Relaxed structures: P4/mbm KAlF4(001) on R-3c Al2O3(01-12)

1 cell of KAlF4(001) on 1 of Al2O3(01-12), with [010] along [2-1-10]; the film is strained by +2.7% and −4.7% in the plane and +0.8% along its normal. The learned potential PET-MAD placed the film on the substrate, for up to three pairs of terminations. DFT then relaxed up to 6 Å on each side of the interface, with the rest of the substrate held and the rest of the film rigid, and the same atoms of each slab alone.

The interface (26 Al, 24 F, 6 K and 30 O atoms), relaxed in r2SCAN+rVV10:
86
Lattice="4.7491 0 0 0 5.1145 0 0 0 48" pbc="T T F"
O 3.141 1.017 6.571
O 3.983 3.575 6.573
Al 4.614 0.123 6.98
Al 2.51 2.68 6.98
O 0.93 1.597 7.486
O 1.445 4.154 7.486
Al 2.357 0.474 8.261
Al 0.019 3.032 8.262
O 3.11 2.291 8.711
O 4.014 4.849 8.711
O 1.638 0.562 9.987
O 0.736 3.118 9.988
Al 2.376 2.348 10.373
Al 4.748 4.905 10.374
O 3.829 1.233 11.081
O 3.295 3.791 11.081
Al 2.375 0.119 11.789
Al 0 2.676 11.789
O 1.647 1.909 12.144
O 0.727 4.466 12.144
O 3.102 0.206 13.49
O 4.022 2.763 13.49
Al 2.375 1.996 13.845
Al 0 4.553 13.845
O 0.92 0.881 14.553
O 1.454 3.438 14.553
Al 0 2.323 15.261
Al 2.375 4.881 15.261
O 3.102 1.556 15.616
O 4.022 4.114 15.616
O 0.727 2.411 16.962
O 1.647 4.968 16.962
Al 2.375 1.643 17.317
Al 0 4.201 17.317
O 3.829 0.527 18.005
O 3.295 3.084 18.009
Al 0.003 1.962 18.721
Al 2.374 4.527 18.72
O 1.644 1.2 19.118
O 0.732 3.76 19.11
O 4.033 2.008 20.383
O 3.096 4.58 20.383
Al 2.383 1.28 20.841
Al 0.001 3.836 20.815
O 0.934 0.148 21.642
O 1.446 2.712 21.611
Al 2.485 4.195 22.133
Al 4.645 1.658 22.153
O 3.169 0.74 22.518
O 3.966 3.303 22.456
K 0.007 4.531 24.415
F 0.36 1.894 24.838
F 2.355 4.111 24.878
F 3.411 0.77 26.353
Al 0.14 1.792 26.604
F 4.011 3.366 26.617
Al 2.498 4.328 26.638
F 1.018 0.21 26.681
F 1.631 2.759 26.917
F 4.692 1.702 28.366
F 2.612 4.509 28.39
K 2.472 1.844 29.709
K 0.097 4.402 29.711
F 0.096 1.845 31.021
F 2.473 4.402 31.022
F 0.959 0.252 32.793
F 3.334 0.88 32.795
Al 0.097 1.844 32.795
F 1.608 2.81 32.794
F 3.983 3.435 32.797
Al 2.472 4.402 32.795
F 0.098 1.844 34.569
F 2.471 4.402 34.569
K 2.472 1.844 35.88
K 0.097 4.402 35.881
F 0.088 1.85 37.192
F 2.474 4.395 37.213
F 0.959 0.258 38.956
F 3.326 0.879 38.978
Al 0.091 1.839 38.962
F 1.603 2.802 38.983
F 3.966 3.417 38.98
Al 2.464 4.398 38.992
F 0.098 1.834 40.74
F 2.452 4.405 40.767
K 2.472 1.849 41.458

The strained slab of P4/mbm KAlF4(001) alone (6 Al, 24 F and 6 K atoms), relaxed in r2SCAN+rVV10:
36
Lattice="4.7491 0 0 0 5.1145 0 0 0 30.72" pbc="T T F"
K 0.148 4.343 6.731
F 4.663 1.79 7.402
F 2.535 4.613 7.426
F 1.552 2.885 8.963
F 0.925 0.291 9.178
Al 0.062 1.884 9.16
F 3.949 3.479 9.175
Al 2.445 4.451 9.188
F 3.308 0.917 9.418
F 0.213 1.973 10.927
F 2.377 4.293 10.947
K 2.481 1.854 12.263
K 0.106 4.412 12.264
F 0.105 1.855 13.575
F 2.482 4.413 13.575
F 0.968 0.263 15.346
F 3.343 0.89 15.349
Al 0.106 1.855 15.348
F 1.617 2.821 15.348
Al 2.48 4.412 15.348
F 3.992 3.446 15.351
F 0.107 1.854 17.122
F 2.479 4.413 17.122
K 2.481 1.854 18.433
K 0.106 4.412 18.435
F 0.097 1.86 19.745
F 2.482 4.405 19.766
F 0.968 0.268 21.509
F 3.335 0.889 21.532
Al 0.1 1.85 21.515
F 1.612 2.813 21.536
F 3.975 3.427 21.534
Al 2.473 4.409 21.545
F 0.107 1.844 23.294
F 2.461 4.416 23.321
K 2.481 1.86 24.011
